Relaxed surfaces of ThCu4Au (F-43m)

Miller indices refer to the conventional cell with roughly a = 7.1 Å. A slab's termination, or an adsorbate's site, needn't be the most stable one. Unless it was free, the lattice is the bulk crystal's, which may come from another functional.

A (100) slab with Au3Cu2Th2 beyond the crystal's formula (Au6Cu14Th5), relaxed in PBEsol:
25
Lattice="5.0579 0 0 0 5.0579 0 0 0 29.9258" pbc="T T F"
Th 5.057 0.051 7.88
Au 2.528 3.71 8.388
Cu 2.528 1.232 8.685
Au 5.056 2.513 9.59
Cu 1.23 0.009 10.501
Cu 3.826 0.01 10.501
Th 2.528 2.543 11.369
Cu 5.057 1.252 12.288
Cu 5.057 3.816 12.279
Au 2.525 0.013 13.15
Cu 1.28 2.534 14.077
Cu 3.772 2.535 14.075
Th 5.053 0.005 14.963
Cu 2.523 3.778 15.848
Cu 2.523 1.286 15.851
Au 5.045 2.532 16.776
Cu 1.242 0.001 17.647
Cu 3.806 0.001 17.638
Th 2.514 2.53 18.557
Cu 5.048 1.232 19.425
Cu 5.048 3.828 19.425
Au 2.544 0.002 20.336
Cu 3.826 2.53 21.24
Au 1.348 2.53 21.538
Th 5.007 0.001 22.046

A (100) slab with Au3Cu2Th3 beyond the crystal's formula (Au8Cu22Th8), relaxed in PBEsol:
38
Lattice="7.1529 0 0 0 7.1529 0 0 0 26.3493" pbc="T T F"
Th 3.557 3.614 7.905
Th 0.034 7.137 7.908
Au 4.42 0.847 8.417
Cu 6.292 2.719 8.686
Cu 0.872 4.452 8.677
Cu 2.638 6.217 8.664
Au 5.398 5.314 9.55
Au 1.734 1.828 9.55
Cu 6.289 0.881 10.501
Cu 4.455 2.715 10.497
Cu 2.701 4.454 10.507
Cu 0.874 6.281 10.507
Th 3.58 0.008 11.347
Th 0.002 3.583 11.394
Cu 0.881 0.879 12.294
Cu 2.699 2.694 12.277
Cu 4.453 4.467 12.283
Cu 6.269 6.284 12.288
Au 5.365 1.782 13.175
Au 1.788 5.387 13.175
Cu 2.695 0.879 14.055
Cu 0.877 2.694 14.072
Cu 6.276 4.467 14.066
Cu 4.461 6.284 14.061
Th 7.15 0.008 15.003
Th 3.574 3.583 14.956
Cu 4.44 0.881 15.849
Cu 0.876 4.454 15.843
Cu 2.702 6.281 15.842
Cu 6.275 2.715 15.852
Au 1.842 1.828 16.799
Au 5.331 5.314 16.799
Cu 4.438 2.719 17.663
Cu 2.705 4.452 17.672
Cu 0.939 6.217 17.686
Au 6.309 0.847 17.932
Th 0.019 3.614 18.444
Th 3.542 7.137 18.442

A (100) slab with Th beyond the crystal's formula (Au4Cu16Th5), relaxed in PBEsol:
25
Lattice="5.0579 0 0 0 5.0579 0 0 0 29.9258" pbc="T T F"
Th 0 0 7.927
Cu 2.529 1.277 8.677
Cu 2.529 3.781 8.677
Au 0 2.529 9.511
Cu 1.239 0 10.501
Cu 3.819 0 10.501
Th 2.529 2.529 11.373
Cu 0 1.248 12.279
Cu 0 3.81 12.279
Au 2.529 0 13.158
Cu 1.282 2.529 14.077
Cu 3.776 2.529 14.077
Th 0 0 14.963
Cu 2.529 1.282 15.849
Cu 2.529 3.776 15.849
Au 0 2.529 16.768
Cu 1.248 0 17.647
Cu 3.81 0 17.647
Th 2.529 2.529 18.553
Cu 0 1.239 19.425
Cu 0 3.819 19.425
Au 2.529 0 20.415
Cu 1.277 2.529 21.248
Cu 3.781 2.529 21.248
Th 0 0 21.999

A (100) slab with Au8Cu2Th4 beyond the crystal's formula (Au12Cu18Th8), relaxed in PBEsol:
38
Lattice="7.1529 0 0 0 7.1529 0 0 0 26.3493" pbc="T T F"
Th 0.035 0.013 7.852
Th 3.58 3.621 7.854
Au 4.34 0.774 8.297
Au 0.903 4.488 8.388
Au 6.24 2.673 8.458
Cu 2.656 6.241 8.709
Au 1.811 1.763 9.619
Au 5.332 5.398 9.619
Cu 6.278 0.866 10.5
Cu 4.435 2.709 10.5
Cu 2.711 4.451 10.513
Cu 0.867 6.294 10.51
Th 3.58 0.012 11.375
Th 0.001 3.586 11.353
Cu 0.875 0.89 12.291
Cu 2.695 2.707 12.292
Cu 4.457 4.458 12.295
Cu 6.273 6.279 12.288
Au 5.365 1.806 13.175
Au 1.788 5.371 13.175
Cu 2.702 0.89 14.058
Cu 0.881 2.707 14.058
Cu 6.273 4.458 14.054
Cu 4.456 6.279 14.062
Th 7.149 0.012 14.975
Th 3.575 3.586 14.997
Cu 4.451 0.866 15.85
Cu 6.294 2.709 15.849
Cu 0.866 4.451 15.837
Cu 2.709 6.294 15.839
Au 1.765 1.763 16.73
Au 5.397 5.398 16.73
Cu 0.921 6.241 17.641
Au 4.489 2.673 17.892
Au 2.674 4.488 17.961
Au 6.389 0.774 18.053
Th 3.542 0.013 18.497
Th 7.149 3.621 18.495

A (100) slab with Au5Th2 beyond the crystal's formula (Au8Cu12Th5), relaxed in PBEsol:
25
Lattice="5.0579 0 0 0 5.0579 0 0 0 29.9258" pbc="T T F"
Th 0 0 7.812
Au 2.529 1.287 8.412
Au 2.529 3.771 8.412
Au 0 2.529 9.636
Cu 1.221 0 10.5
Cu 3.837 0 10.5
Th 2.529 2.529 11.372
Cu 0 1.247 12.285
Cu 0 3.811 12.285
Au 2.529 0 13.142
Cu 1.284 2.529 14.077
Cu 3.774 2.529 14.077
Th 0 0 14.963
Cu 2.529 1.284 15.849
Cu 2.529 3.774 15.849
Au 0 2.529 16.784
Cu 1.247 0 17.64
Cu 3.811 0 17.64
Th 2.529 2.529 18.554
Cu 0 1.221 19.426
Cu 0 3.837 19.426
Au 2.529 0 20.289
Au 1.287 2.529 21.513
Au 3.771 2.529 21.513
Th 0 0 22.114

A (100) slab with Au4Th beyond the crystal's formula (Au7Cu12Th4), relaxed in PBEsol:
23
Lattice="5.0579 0 0 0 5.0579 0 0 0 28.1162" pbc="T T F"
Au 1.259 0 7.552
Au 3.799 0 7.552
Th 2.529 2.529 8.604
Cu 0 1.27 9.574
Cu 0 3.788 9.574
Au 2.529 0 10.547
Cu 1.298 2.529 11.336
Cu 3.76 2.529 11.336
Th 0 0 12.274
Cu 2.529 1.296 13.161
Cu 2.529 3.762 13.161
Au 0 2.529 14.058
Cu 1.233 0 14.955
Cu 3.825 0 14.955
Th 2.529 2.529 15.842
Cu 0 1.231 16.78
Cu 0 3.827 16.78
Au 2.529 0 17.569
Cu 1.259 2.529 18.542
Cu 3.799 2.529 18.542
Th 0 0 19.512
Au 2.529 1.27 20.564
Au 2.529 3.788 20.564
